Relaxed point defects in CdS2O6F2 (P-3)

Each is one defect in a periodic cell, named by the atoms that it adds and removes. Nearby atoms may have rearranged, and its site needn't be the most stable one. Unless it was free, the lattice is the bulk crystal's, which may come from another functional.

One O vacancy (Cd8F16O47S16, charge +2), loosely relaxed in r2SCAN+rVV10:
87
Lattice="-5.129 -8.8837 0 -10.258 0 0 0 0 -13.777" pbc="T T T"
Cd -10.285 -8.874 -13.761
O -8.441 -2.683 -12.502
O -3.148 -2.647 -12.473
O -6.373 -1.408 -12.456
O -8.523 -0.259 -12.46
O -10.912 -7.145 -12.424
O -8.857 -5.842 -12.418
O -3.709 -5.755 -12.433
O -11.002 -4.716 -12.446
O -1.139 -1.268 -12.413
O -3.332 -0.227 -12.416
O -5.944 -4.687 -12.34
S -10.261 -5.905 -12.084
S -5.111 -5.844 -12.051
S -7.777 -1.455 -12.125
S -2.545 -1.392 -12.093
F -7.796 -1.479 -10.571
F -10.271 -5.891 -10.529
F -5.078 -5.918 -10.465
F -2.549 -1.434 -10.538
F -12.851 -7.411 -10.132
F -7.677 -7.405 -10.136
F -10.305 -2.98 -10.114
F -5.161 -2.987 -10.142
S -12.83 -7.404 -8.573
S -7.687 -7.402 -8.573
S -10.28 -2.959 -8.557
S -5.141 -2.978 -8.582
O -4.479 -1.736 -8.26
O -12.086 -8.592 -8.236
O -6.942 -8.585 -8.221
O -9.093 -7.454 -8.24
O -14.23 -7.45 -8.209
O -12.176 -6.16 -8.244
O -7.041 -6.157 -8.234
O -4.393 -4.163 -8.236
O -9.537 -4.145 -8.206
O -11.679 -2.997 -8.19
O -6.541 -3.022 -8.223
O -9.62 -1.716 -8.238
Cd -15.377 -8.878 -6.879
Cd -7.703 -4.448 -6.886
Cd -2.571 -4.444 -6.888
Cd -5.111 -0.014 -6.926
O -10.917 -7.201 -5.578
O -8.855 -5.916 -5.591
O -3.719 -5.877 -5.568
O -10.998 -4.772 -5.573
O -5.865 -4.737 -5.568
O -6.261 -1.454 -5.613
O -1.145 -1.433 -5.572
O -8.399 -0.294 -5.584
O -3.289 -0.288 -5.574
O -5.772 -7.167 -5.52
O -8.328 -2.723 -5.548
O -3.203 -2.718 -5.535
S -10.257 -5.963 -5.236
S -5.119 -5.918 -5.206
S -7.658 -1.482 -5.237
S -2.547 -1.472 -5.216
F -10.244 -5.974 -3.681
F -7.623 -1.46 -3.682
F -2.531 -1.446 -3.659
F -5.102 -5.886 -3.649
F -10.299 -3.135 -3.345
F -12.931 -7.411 -3.183
F -5.116 -2.994 -3.2
F -7.569 -7.302 -3.109
S -10.222 -3.07 -1.798
S -12.865 -7.387 -1.629
S -7.653 -7.433 -1.562
S -5.144 -2.96 -1.645
O -9.484 -1.852 -1.539
O -9.529 -4.278 -1.424
O -11.604 -3.004 -1.379
O -6.966 -8.673 -1.279
O -12.122 -8.578 -1.3
O -9.067 -7.451 -1.294
O -12.203 -6.145 -1.325
O -4.404 -4.14 -1.258
O -6.553 -3.017 -1.327
O -4.503 -1.711 -1.316
O -14.26 -7.426 -1.228
O -6.953 -6.266 -1.061
Cd -10.188 -0.222 -0.203
Cd -12.768 -4.367 -0.032
Cd -7.754 -4.409 -0.022

One O vacancy (Cd8F16O47S16, charge -2), loosely relaxed in r2SCAN+rVV10:
87
Lattice="-5.129 -8.8837 0 -10.258 0 0 0 0 -13.777" pbc="T T T"
Cd -7.483 -4.682 -13.685
Cd -12.864 -4.624 -13.692
Cd -5.568 -8.244 -13.533
O -13.806 -6.163 -12.479
O -5.635 -4.912 -12.457
O -3.27 -0.438 -12.53
O -8.79 -6.015 -12.363
O -10.937 -4.867 -12.389
O -8.196 -2.933 -12.38
O -3.347 -2.858 -12.435
O -6.23 -1.527 -12.42
O -8.441 -0.496 -12.38
O -10.843 -7.3 -12.347
O -1.207 -1.707 -12.24
S -2.618 -1.658 -12.083
S -7.641 -1.63 -12.086
S -10.197 -6.049 -12.049
S -4.896 -6.062 -11.829
F -10.2 -6.027 -10.464
F -7.603 -1.648 -10.484
F -2.828 -1.561 -10.503
F -4.28 -5.158 -10.434
F -10.181 -2.918 -10.159
F -12.84 -7.586 -10.112
F -7.705 -7.404 -10.078
F -5.228 -2.753 -10.026
S -12.872 -7.42 -8.575
S -10.256 -2.935 -8.613
S -7.685 -7.35 -8.523
S -5.213 -2.746 -8.487
O -12.255 -6.135 -8.344
O -11.668 -3.011 -8.337
O -6.953 -8.536 -8.151
O -14.273 -7.479 -8.234
O -9.079 -7.372 -8.153
O -7.014 -6.105 -8.231
O -9.508 -4.115 -8.246
O -9.635 -1.695 -8.213
O -4.512 -1.528 -8.158
O -12.099 -8.541 -8.094
O -4.534 -3.954 -8.105
O -6.612 -2.741 -8.117
Cd -2.637 -4.425 -7.045
Cd -7.664 -4.334 -6.947
Cd -10.265 -8.746 -6.767
Cd -0.005 -0.001 -6.844
O -11.081 -4.517 -5.692
O -3.292 -2.706 -5.706
O -5.821 -7.129 -5.583
O -10.957 -6.934 -5.635
O -3.77 -5.833 -5.636
O -8.924 -5.627 -5.602
O -5.921 -4.707 -5.562
O -8.303 -2.639 -5.551
O -1.205 -1.465 -5.599
O -3.324 -0.295 -5.477
O -8.505 -0.226 -5.452
O -6.311 -1.254 -5.406
S -10.328 -5.681 -5.291
S -5.159 -5.891 -5.248
S -2.603 -1.526 -5.248
S -7.719 -1.393 -5.124
F -5.111 -5.895 -3.702
F -10.385 -5.63 -3.746
F -2.599 -1.688 -3.709
F -7.778 -1.467 -3.576
F -8.226 -7.14 -3.532
F -12.212 -7.559 -3.3
F -5.191 -3.003 -3.301
F -10.213 -2.974 -3.044
O -7.126 -8.565 -1.997
S -7.907 -7.376 -1.987
O -14.115 -7.583 -1.872
S -12.699 -7.543 -1.773
S -5.074 -3.051 -1.721
O -7.229 -6.144 -1.643
O -4.26 -4.215 -1.498
O -9.231 -7.485 -1.402
S -10.224 -2.998 -1.437
O -4.444 -1.792 -1.411
O -12.071 -8.741 -1.252
O -12.109 -6.314 -1.288
O -6.447 -3.163 -1.303
O -11.638 -3.2 -1.175
O -9.408 -4.158 -1.143
O -9.693 -1.732 -1.077
Cd -5.107 -0.103 0

One O vacancy (Cd8F16O47S16, charge -1, atomic moments summing to 0.6 μB), loosely relaxed in r2SCAN+rVV10:
87
Lattice="-5.129 -8.8837 0 -10.258 0 0 0 0 -13.777" pbc="T T T"
Cd -5.117 -0.061 -13.757
Cd -5.266 -8.608 -13.693
Cd -12.905 -4.594 -13.721
Cd -7.598 -4.542 -13.724
O -3.675 -6.188 -12.598
O -5.766 -4.975 -12.531
O -3.263 -0.371 -12.498
O -10.864 -7.26 -12.351
O -8.838 -5.928 -12.391
O -11.007 -4.832 -12.423
O -8.263 -2.835 -12.377
O -3.257 -2.798 -12.438
O -6.244 -1.501 -12.416
O -8.415 -0.4 -12.413
O -1.153 -1.567 -12.343
S -10.24 -5.994 -12.062
S -7.651 -1.562 -12.079
S -2.563 -1.576 -12.099
S -5.021 -6.126 -11.958
F -10.238 -5.949 -10.489
F -4.544 -5.417 -10.507
F -7.631 -1.554 -10.497
F -2.68 -1.527 -10.522
F -12.824 -7.51 -10.119
F -7.705 -7.392 -10.104
F -10.223 -2.932 -10.139
F -5.183 -2.814 -10.072
S -12.87 -7.403 -8.569
S -10.258 -2.939 -8.583
S -7.698 -7.363 -8.543
S -5.164 -2.826 -8.522
O -14.275 -7.467 -8.252
O -12.246 -6.131 -8.292
O -11.665 -3.008 -8.276
O -6.966 -8.553 -8.186
O -9.097 -7.394 -8.193
O -7.03 -6.122 -8.233
O -9.506 -4.12 -8.231
O -4.439 -4.021 -8.176
O -6.563 -2.861 -8.163
O -9.625 -1.696 -8.215
O -4.494 -1.593 -8.187
O -12.111 -8.55 -8.131
Cd -2.597 -4.416 -6.951
Cd -5.145 -8.875 -6.869
Cd -7.673 -4.376 -6.921
Cd -10.276 -8.796 -6.826
O -5.811 -7.131 -5.58
O -10.926 -7.023 -5.593
O -3.746 -5.854 -5.61
O -8.874 -5.734 -5.568
O -5.886 -4.704 -5.57
O -11.025 -4.601 -5.621
O -8.336 -2.671 -5.563
O -3.278 -2.695 -5.63
O -1.204 -1.432 -5.58
O -6.323 -1.311 -5.469
O -8.507 -0.252 -5.483
O -3.336 -0.271 -5.51
S -10.279 -5.779 -5.25
S -5.143 -5.897 -5.245
S -2.603 -1.485 -5.233
S -7.729 -1.426 -5.164
F -5.118 -5.9 -3.69
F -10.308 -5.751 -3.696
F -2.596 -1.566 -3.681
F -7.762 -1.484 -3.608
F -7.939 -7.255 -3.362
F -12.451 -7.508 -3.316
F -5.177 -2.938 -3.284
F -10.279 -2.92 -3.097
S -12.74 -7.498 -1.76
S -7.802 -7.426 -1.797
O -7.059 -8.642 -1.651
O -14.168 -7.564 -1.685
S -5.101 -2.997 -1.712
O -4.311 -4.175 -1.469
S -10.273 -2.961 -1.513
O -9.18 -7.473 -1.359
O -7.107 -6.22 -1.405
O -4.462 -1.752 -1.368
O -12.048 -8.685 -1.303
O -12.129 -6.259 -1.336
O -6.486 -3.09 -1.323
O -9.456 -4.121 -1.234
O -11.673 -3.132 -1.204
O -9.704 -1.7 -1.14

One O vacancy (Cd8F16O47S16, charge +1, atomic moments summing to 0.7 μB), loosely relaxed in r2SCAN+rVV10:
87
Lattice="-5.129 -8.8837 0 -10.258 0 0 0 0 -13.777" pbc="T T T"
Cd -10.287 -8.868 -13.771
O -11.008 -4.708 -12.458
O -8.432 -2.673 -12.513
O -3.14 -2.67 -12.478
O -8.534 -0.253 -12.472
O -10.916 -7.132 -12.447
O -8.858 -5.831 -12.431
O -3.714 -5.788 -12.372
O -6.375 -1.385 -12.446
O -1.144 -1.276 -12.422
O -3.342 -0.249 -12.421
O -5.976 -4.706 -12.291
S -10.263 -5.895 -12.097
S -7.779 -1.442 -12.125
S -2.549 -1.408 -12.096
S -5.092 -5.791 -11.964
F -7.811 -1.465 -10.575
F -10.277 -5.887 -10.544
F -2.554 -1.451 -10.544
F -5.115 -5.972 -10.42
F -5.137 -2.994 -10.151
F -12.837 -7.401 -10.135
F -7.649 -7.396 -10.15
F -10.285 -2.969 -10.122
S -12.817 -7.404 -8.56
S -7.676 -7.401 -8.57
S -10.269 -2.957 -8.552
S -5.13 -2.98 -8.573
O -9.082 -7.463 -8.266
O -4.47 -1.739 -8.259
O -12.065 -8.592 -8.244
O -6.924 -8.583 -8.233
O -14.218 -7.458 -8.218
O -12.166 -6.16 -8.237
O -7.033 -6.155 -8.232
O -4.378 -4.168 -8.247
O -9.521 -4.144 -8.217
O -11.67 -3.005 -8.208
O -6.531 -3.034 -8.241
O -9.611 -1.715 -8.232
Cd -7.708 -4.445 -6.878
Cd -2.565 -4.442 -6.879
Cd -10.245 0 -6.869
Cd -5.108 -0.013 -6.919
O -10.922 -7.2 -5.58
O -8.859 -5.911 -5.571
O -3.725 -5.87 -5.552
O -11.005 -4.772 -5.561
O -5.877 -4.739 -5.562
O -8.337 -2.722 -5.551
O -6.266 -1.454 -5.602
O -1.152 -1.429 -5.552
O -8.405 -0.294 -5.574
O -3.3 -0.287 -5.568
O -5.777 -7.168 -5.522
O -3.211 -2.718 -5.537
S -10.262 -5.965 -5.238
S -5.126 -5.919 -5.212
S -7.661 -1.485 -5.243
S -2.556 -1.473 -5.22
F -10.261 -5.983 -3.67
F -7.63 -1.469 -3.677
F -2.554 -1.449 -3.651
F -5.117 -5.89 -3.641
F -10.295 -3.121 -3.389
F -12.949 -7.407 -3.181
F -5.11 -3.014 -3.18
F -7.552 -7.267 -3.095
S -10.223 -3.057 -1.848
S -12.879 -7.388 -1.631
S -7.641 -7.422 -1.554
S -5.144 -2.972 -1.629
O -9.469 -1.851 -1.579
O -9.542 -4.271 -1.467
O -11.6 -2.977 -1.421
O -6.954 -8.666 -1.285
O -12.127 -8.573 -1.301
O -9.056 -7.452 -1.292
O -12.216 -6.145 -1.324
O -6.551 -3.033 -1.31
O -4.506 -1.722 -1.299
O -14.269 -7.427 -1.214
O -4.404 -4.149 -1.223
O -6.946 -6.265 -1.023
Cd -10.186 -0.261 -0.23
Cd -7.81 -4.399 -0.06
Cd -12.732 -4.346 -0.078

One O vacancy (Cd18F36O107S36), loosely relaxed in r2SCAN+rVV10:
197
Lattice="-15.387 0 0 -7.6935 -13.3255 0 -7.6935 4.4418 13.777" pbc="T T T"
Cd -12.857 -13.317 0.009
Cd -7.699 -13.228 0.012
Cd -20.513 -8.881 0.044
Cd -15.381 -8.869 0.014
Cd -10.213 -8.88 0.038
Cd -12.821 -4.434 0.012
Cd -7.683 -4.423 0.02
Cd -2.552 -4.401 0.013
O -8.401 -9.491 1.22
O -18.591 -11.593 1.337
O -13.481 -11.588 1.34
O -21.566 -10.441 1.257
O -16.532 -10.306 1.344
O -11.418 -10.308 1.34
O -18.673 -9.165 1.347
O -13.56 -9.161 1.344
O -16.04 -7.142 1.342
O -5.753 -7.113 1.338
O -13.982 -5.855 1.348
O -16.127 -4.714 1.347
O -5.859 -4.689 1.348
O -13.504 -2.712 1.342
O -8.368 -2.709 1.342
O -3.148 -2.644 1.342
O -11.46 -1.4 1.334
O -6.315 -1.414 1.344
O -8.465 -0.282 1.34
S -7.615 -10.72 1.388
O -10.879 -7.165 1.354
O -19.088 -5.808 1.366
O -8.848 -5.838 1.367
O -11.016 -4.738 1.359
O -16.541 -1.251 1.411
O -13.614 -0.282 1.36
O -3.349 -0.22 1.377
S -17.933 -10.357 1.681
S -12.82 -10.352 1.68
S -15.385 -5.904 1.684
S -10.251 -5.912 1.697
S -5.106 -5.873 1.688
S -12.857 -1.469 1.684
S -7.717 -1.467 1.681
S -2.562 -1.383 1.714
F -23.13 -10.972 2.977
F -17.936 -10.366 3.244
F -12.819 -10.356 3.243
F -15.386 -5.908 3.247
F -12.847 -1.479 3.246
F -7.715 -1.465 3.244
F -20.506 -5.886 3.251
F -10.257 -5.913 3.26
F -17.989 -1.402 3.275
F -7.694 -7.444 3.645
F -20.482 -11.851 3.669
F -10.293 -11.851 3.652
F -15.38 -11.84 3.664
F -17.952 -7.397 3.662
F -12.828 -7.397 3.662
F -10.257 -2.954 3.662
F -15.399 -2.949 3.66
F -5.129 -2.946 3.662
S -23.083 -7.429 5.208
S -17.953 -7.398 5.225
S -12.828 -7.398 5.225
S -20.518 -2.954 5.226
S -15.394 -2.954 5.224
S -10.254 -2.959 5.226
S -17.955 1.483 5.216
S -12.801 1.473 5.229
S -7.688 1.484 5.228
O -24.996 -10.597 5.539
O -9.098 -7.479 5.544
O -22.431 -6.184 5.539
O -17.197 0.301 5.547
O -19.837 -10.615 5.576
O -14.728 -10.601 5.568
O -22.337 -8.613 5.557
O -17.204 -8.584 5.562
O -12.083 -8.586 5.563
O -19.354 -7.454 5.562
O -14.23 -7.451 5.563
O -17.3 -6.157 5.565
O -12.174 -6.158 5.565
O -19.771 -4.142 5.559
O -14.646 -4.141 5.558
O -9.507 -4.148 5.559
O -16.795 -3.006 5.564
O -11.655 -3.013 5.565
O -6.533 -3.01 5.562
O -19.865 -1.715 5.571
O -14.738 -1.715 5.563
O -9.597 -1.722 5.567
O -12.058 0.284 5.573
O -6.94 0.297 5.564
O -14.203 1.424 5.563
O -9.089 1.43 5.566
O -3.964 1.427 5.576
Cd -20.516 -8.89 6.885
Cd -15.39 -8.877 6.897
Cd -10.262 -8.888 6.889
Cd -23.074 -4.456 6.881
Cd -17.958 -4.435 6.895
Cd -12.827 -4.433 6.894
Cd -20.517 0.005 6.907
Cd -15.383 0.012 6.889
Cd -10.244 -0.001 6.904
O -26.813 -10.306 8.229
O -21.682 -10.307 8.226
O -16.55 -10.306 8.23
O -23.83 -9.172 8.225
O -18.701 -9.177 8.231
O -13.574 -9.171 8.231
O -21.168 -7.168 8.222
O -16.047 -7.152 8.227
O -10.912 -7.161 8.217
O -24.243 -5.869 8.216
O -19.113 -5.871 8.226
O -13.991 -5.858 8.227
O -21.263 -4.741 8.224
O -16.139 -4.724 8.226
O -11.004 -4.734 8.219
O -18.601 -2.711 8.229
O -13.476 -2.714 8.229
O -8.335 -2.73 8.23
O -21.668 -1.433 8.235
O -16.546 -1.417 8.225
O -11.419 -1.423 8.231
O -18.694 -0.284 8.232
O -13.568 -0.287 8.231
O -8.43 -0.301 8.236
O -16.046 1.727 8.222
O -10.909 1.722 8.231
O -5.79 1.728 8.232
S -23.083 -10.359 8.563
S -17.951 -10.362 8.568
S -12.827 -10.358 8.569
S -20.515 -5.927 8.562
S -15.393 -5.912 8.564
S -10.257 -5.921 8.555
S -17.946 -1.471 8.567
S -12.821 -1.474 8.568
S -7.683 -1.489 8.572
F -25.64 -5.921 10.118
F -20.517 -5.929 10.126
F -15.392 -5.909 10.128
F -23.07 -1.489 10.135
F -17.944 -1.474 10.13
F -12.82 -1.475 10.131
F -20.518 2.968 10.132
F -15.39 2.964 10.126
F -10.256 2.963 10.133
F -23.097 -7.393 10.547
F -12.803 -7.395 10.511
F -17.942 -7.452 10.564
F -20.482 -2.964 10.569
F -15.393 -2.909 10.552
F -10.264 -2.94 10.572
F -17.951 1.487 10.559
F -12.816 1.502 10.556
F -7.694 1.539 10.575
S -28.22 -7.39 12.074
S -23.099 -7.394 12.11
S -17.973 -7.422 12.125
S -20.482 -2.96 12.133
S -25.643 -2.941 12.137
S -15.358 -2.93 12.115
S -23.078 1.538 12.138
S -17.95 1.488 12.123
S -12.817 1.501 12.119
O -27.484 -8.578 12.435
O -22.355 -8.584 12.447
O -19.379 -7.455 12.437
O -14.247 -7.453 12.377
O -24.501 -7.447 12.446
O -27.581 -6.148 12.42
O -14.583 -4.106 12.421
O -17.242 -8.613 12.503
O -22.442 -6.157 12.452
O -17.304 -6.191 12.463
O -24.89 -4.127 12.469
O -19.729 -4.142 12.474
O -21.884 -3.016 12.47
O -16.75 -3.013 12.485
O -11.654 -3.001 12.483
O -24.99 -1.699 12.473
O -19.835 -1.714 12.469
O -14.716 -1.684 12.455
O -22.333 0.349 12.47
O -17.2 0.304 12.463
O -12.066 0.317 12.459
O -19.352 1.433 12.46
O -14.218 1.445 12.457
O -9.092 1.485 12.48
O -17.3 2.731 12.46
O -12.166 2.743 12.459
O -22.426 2.778 12.48
Cd -25.672 -8.871 13.775

In in place of one Cd atom (Cd7F16InO48S16, charge +1), loosely relaxed in r2SCAN+rVV10:
88
Lattice="-5.129 -8.8837 0 -10.258 0 0 0 0 -13.777" pbc="T T T"
Cd -5.127 -0.001 -13.773
O -5.736 -7.269 -12.524
O -10.912 -7.16 -12.481
O -8.855 -5.87 -12.477
O -3.712 -5.942 -12.483
O -11.002 -4.733 -12.478
O -8.414 -2.701 -12.481
O -1.094 -1.333 -12.522
O -8.548 -0.281 -12.527
O -3.261 -0.249 -12.469
O -5.882 -4.839 -12.444
O -3.122 -2.677 -12.447
O -6.376 -1.373 -12.441
S -5.104 -6.004 -12.133
S -10.257 -5.921 -12.132
S -7.774 -1.463 -12.132
S -2.504 -1.422 -12.127
F -5.116 -6.072 -10.589
F -10.258 -5.923 -10.58
F -7.827 -1.41 -10.589
F -2.433 -1.41 -10.584
F -12.816 -7.404 -10.133
F -7.691 -7.398 -10.133
F -10.258 -2.963 -10.133
F -5.127 -2.961 -10.144
S -12.818 -7.407 -8.56
S -7.691 -7.401 -8.56
S -10.258 -2.963 -8.56
S -5.127 -2.962 -8.57
O -12.072 -8.597 -8.232
O -6.942 -8.59 -8.233
O -14.222 -7.461 -8.234
O -9.093 -7.455 -8.229
O -12.165 -6.166 -8.225
O -7.035 -6.16 -8.229
O -4.378 -4.151 -8.242
O -9.511 -4.15 -8.228
O -11.662 -3.015 -8.232
O -6.531 -3.017 -8.242
O -9.605 -1.72 -8.231
O -4.474 -1.719 -8.24
Cd -12.821 -4.442 -6.89
Cd -7.692 -4.442 -6.889
Cd -10.257 0 -6.889
Cd -5.128 0 -6.89
O -3.219 -2.719 -5.552
O -10.911 -7.165 -5.539
O -5.779 -7.164 -5.546
O -8.854 -5.867 -5.535
O -3.722 -5.869 -5.546
O -11.007 -4.733 -5.536
O -5.873 -4.734 -5.549
O -8.349 -2.724 -5.548
O -6.292 -1.428 -5.549
O -1.162 -1.423 -5.543
O -8.443 -0.294 -5.544
O -3.313 -0.288 -5.545
S -10.258 -5.922 -5.208
S -5.125 -5.921 -5.217
S -7.694 -1.483 -5.217
S -2.566 -1.478 -5.217
F -10.259 -5.924 -3.634
F -5.124 -5.921 -3.644
F -7.692 -1.487 -3.644
F -2.568 -1.479 -3.644
F -12.934 -7.486 -3.199
F -7.569 -7.47 -3.193
F -5.129 -2.958 -3.197
F -10.262 -2.823 -3.197
S -12.877 -7.466 -1.655
S -10.277 -2.888 -1.654
S -7.613 -7.422 -1.649
S -5.128 -2.96 -1.645
O -12.121 -8.635 -1.3
O -6.836 -8.605 -1.262
O -14.291 -7.555 -1.274
O -9.009 -7.513 -1.331
O -12.266 -6.207 -1.338
O -6.97 -6.185 -1.301
O -9.498 -4.051 -1.339
O -4.382 -4.148 -1.3
O -11.669 -2.953 -1.304
O -6.529 -3.011 -1.298
O -4.472 -1.72 -1.299
O -9.646 -1.622 -1.264
Cd -12.821 -4.443 -0.001
Cd -7.691 -4.444 0
In -10.254 -0.001 -0.008

In in place of one Cd atom (Cd7F16InO48S16, charge -1), loosely relaxed in r2SCAN+rVV10:
88
Lattice="-5.129 -8.8837 0 -10.258 0 0 0 0 -13.777" pbc="T T T"
In -5.125 -8.87 -13.772
O -3.832 -5.94 -12.645
O -8.345 -2.613 -12.624
O -3.209 -0.362 -12.638
O -5.851 -4.61 -12.438
O -3.344 -2.78 -12.441
O -6.194 -1.504 -12.433
O -10.815 -7.214 -12.336
O -8.869 -5.759 -12.332
O -11.103 -4.801 -12.329
S -2.651 -1.567 -12.052
O -5.917 -7.004 -11.991
S -10.262 -5.925 -12.009
S -5.144 -5.81 -12.036
O -1.23 -1.642 -12.049
S -7.588 -1.526 -12.031
O -8.248 -0.265 -12.007
F -4.791 -5.526 -10.521
F -7.513 -1.946 -10.509
F -3.024 -1.415 -10.523
F -10.262 -5.929 -10.436
F -7.768 -7.451 -10.111
F -12.825 -7.331 -10.111
F -10.194 -2.985 -10.114
F -5.12 -2.955 -10.051
S -12.814 -7.39 -8.56
S -7.713 -7.404 -8.561
S -10.245 -2.972 -8.563
S -5.121 -2.957 -8.502
O -12.064 -8.586 -8.26
O -7.052 -6.155 -8.273
O -11.655 -3.027 -8.262
O -6.957 -8.582 -8.207
O -14.213 -7.451 -8.209
O -9.104 -7.447 -8.179
O -12.157 -6.161 -8.185
O -9.507 -4.156 -8.196
O -4.396 -4.156 -8.159
O -6.52 -2.988 -8.157
O -9.603 -1.73 -8.206
O -4.448 -1.73 -8.155
Cd -5.13 -8.882 -6.89
Cd -12.818 -4.442 -6.888
Cd -7.69 -4.441 -6.895
Cd -5.129 -0.001 -6.884
O -10.929 -7.144 -5.623
O -5.781 -7.147 -5.575
O -8.854 -5.889 -5.622
O -10.979 -4.72 -5.619
O -5.872 -4.721 -5.594
O -3.226 -2.723 -5.593
O -6.287 -1.429 -5.58
O -1.172 -1.429 -5.569
O -8.436 -0.299 -5.566
O -3.726 -5.854 -5.512
O -8.337 -2.726 -5.524
O -3.322 -0.299 -5.51
S -10.254 -5.918 -5.277
S -5.138 -5.906 -5.219
S -7.682 -1.479 -5.216
S -2.57 -1.495 -5.216
F -10.253 -5.921 -3.727
F -5.198 -5.886 -3.668
F -2.557 -1.558 -3.664
F -7.647 -1.449 -3.664
F -12.325 -7.492 -3.267
F -7.86 -6.931 -3.263
F -10.558 -3.341 -3.267
F -5.128 -2.954 -3.342
O -7.132 -8.62 -1.77
O -14.145 -7.268 -1.771
S -5.127 -2.966 -1.769
S -7.793 -7.359 -1.742
S -12.724 -7.338 -1.745
S -10.249 -3.074 -1.739
O -9.49 -1.87 -1.749
O -4.295 -4.098 -1.455
O -6.521 -3.123 -1.447
O -4.564 -1.683 -1.437
O -9.188 -7.385 -1.349
O -12.039 -6.123 -1.347
O -9.534 -4.269 -1.335
O -11.576 -2.968 -1.164
O -12.171 -8.541 -1.149
O -7.038 -6.276 -1.141
Cd -12.826 -4.453 -0.007
Cd -7.693 -4.441 0.001
Cd -5.127 -0.003 -0.001
